Relaxed structures: GaAs0.125Sb0.875/Al0.25Ga0.75As0.25Sb0.75 on AlSb(001)

Each layer is strained to the substrate's lattice, and an alloy is one quasirandom cell.

Bulk GaAs0.125Sb0.875, strained in its (001) plane (2 As, 16 Ga and 14 Sb atoms), relaxed in r2SCAN+rVV10:
32
Lattice="8.7186 0 0 0 8.7186 0 0 0 11.9017" pbc="T T T"
Ga 4.355 4.362 0.744
Ga 0.103 0.014 0.849
Ga 4.262 0 0.824
Ga 0.006 4.345 0.773
As 2.202 0.017 2.262
Sb 6.523 0.013 2.253
Sb 6.521 4.343 2.258
Sb 2.199 4.352 2.262
Ga 2.189 6.641 3.647
Ga 2.27 2.089 3.718
Ga 6.535 6.543 3.72
Ga 6.437 2.171 3.793
Sb 0.008 2.161 5.175
As 4.341 2.158 5.176
Sb 0.016 6.557 5.181
Sb 4.346 6.554 5.187
Ga 4.359 0.098 6.614
Ga 4.344 4.256 6.591
Ga 8.717 0.005 6.693
Ga 0.014 4.353 6.666
Sb 2.195 0.018 8.155
Sb 6.522 0.019 8.158
Sb 2.194 4.339 8.152
Sb 6.524 4.34 8.156
Ga 2.195 6.537 9.642
Ga 2.179 2.18 9.671
Ga 6.541 2.165 9.698
Ga 6.524 6.555 9.669
Sb 0.02 2.164 11.189
Sb 4.342 2.164 11.185
Sb 0.019 6.553 11.184
Sb 4.341 6.556 11.181

A superlattice of the two layers (7 Al, 12 As, 41 Ga and 36 Sb atoms), relaxed in r2SCAN:
96
Lattice="8.7186 0 0 0 8.7186 0 0 0 35.4283" pbc="T T T"
Ga 4.372 4.36 0.592
Ga 4.251 0.003 0.673
Ga 8.69 4.33 0.789
Ga 0.132 0.031 0.859
As 2.246 0.026 2.217
Sb 6.497 0.018 2.174
Sb 2.23 4.347 2.178
Sb 6.474 4.342 2.22
Ga 2.22 6.635 3.59
Ga 2.299 2.1 3.675
Ga 6.405 2.162 3.746
Ga 6.505 6.555 3.669
Sb 0.006 2.162 5.116
Sb 0.017 6.558 5.113
As 4.341 2.158 5.173
Sb 4.345 6.555 5.177
Ga 4.356 0.097 6.613
Ga 4.346 4.256 6.59
Ga 0.011 4.355 6.625
Ga 0 0.005 6.652
Sb 2.186 0.017 8.148
Sb 2.186 4.34 8.145
Sb 6.533 4.34 8.15
Sb 6.53 0.017 8.152
Ga 2.176 2.177 9.678
Ga 6.545 2.165 9.704
Ga 2.193 6.54 9.651
Ga 6.529 6.552 9.679
Sb 0.02 2.163 11.209
Sb 4.342 2.163 11.207
Sb 0.02 6.553 11.207
Sb 4.342 6.555 11.203
Ga 0.016 4.343 12.703
Ga 4.342 4.361 12.687
Ga 0.095 0.015 12.784
Ga 4.275 8.717 12.771
As 2.196 0.016 14.194
Sb 6.535 0.008 14.236
Sb 6.528 4.337 14.183
Sb 2.189 4.351 14.232
Ga 2.177 6.663 15.612
Ga 2.266 2.066 15.685
Ga 6.55 6.504 15.685
Ga 6.445 2.2 15.763
As 4.339 2.16 17.136
Sb 4.346 6.554 17.136
Sb 0.014 2.161 17.187
Sb 0.019 6.557 17.194
Ga 4.251 4.267 18.537
Al 4.453 0.107 18.576
Ga 0.134 4.351 18.691
Al 8.596 0.008 18.755
Sb 6.492 4.341 20.012
Sb 2.23 0.016 20.067
As 6.46 0.028 20.08
As 2.254 4.336 20.072
Ga 6.429 2.115 21.501
Al 2.306 2.274 21.508
Ga 2.312 6.452 21.465
Ga 6.405 6.612 21.452
As 4.366 2.185 22.928
Sb 8.715 2.184 22.902
As 4.364 6.534 22.911
Sb 8.712 6.533 22.855
Ga 4.379 4.365 24.273
Ga 4.352 8.712 24.273
Ga 8.699 4.37 24.388
Ga 0.007 8.706 24.384
Sb 2.2 4.371 25.851
Sb 6.517 4.363 25.858
Sb 2.201 8.708 25.854
Sb 6.52 8.712 25.868
Al 2.189 2.171 27.391
Ga 6.528 2.201 27.389
Ga 2.191 6.548 27.391
Ga 6.527 6.514 27.391
Sb 4.369 2.183 28.929
Sb 8.707 2.181 28.935
Sb 4.363 6.531 28.916
Sb 8.714 6.532 28.925
Ga 4.284 4.366 30.443
Al 4.463 8.709 30.447
Ga 0.089 4.363 30.483
Al 8.598 8.712 30.49
As 2.219 4.367 31.874
Sb 6.515 4.367 31.918
Sb 2.199 8.71 31.868
As 6.5 8.711 31.893
Ga 6.434 2.075 33.325
Al 2.295 2.28 33.276
Ga 2.27 6.451 33.302
Ga 6.441 6.645 33.348
Sb 0.018 2.164 34.716
As 4.338 2.168 34.709
As 4.334 6.554 34.72
Sb 0.019 6.554 34.777
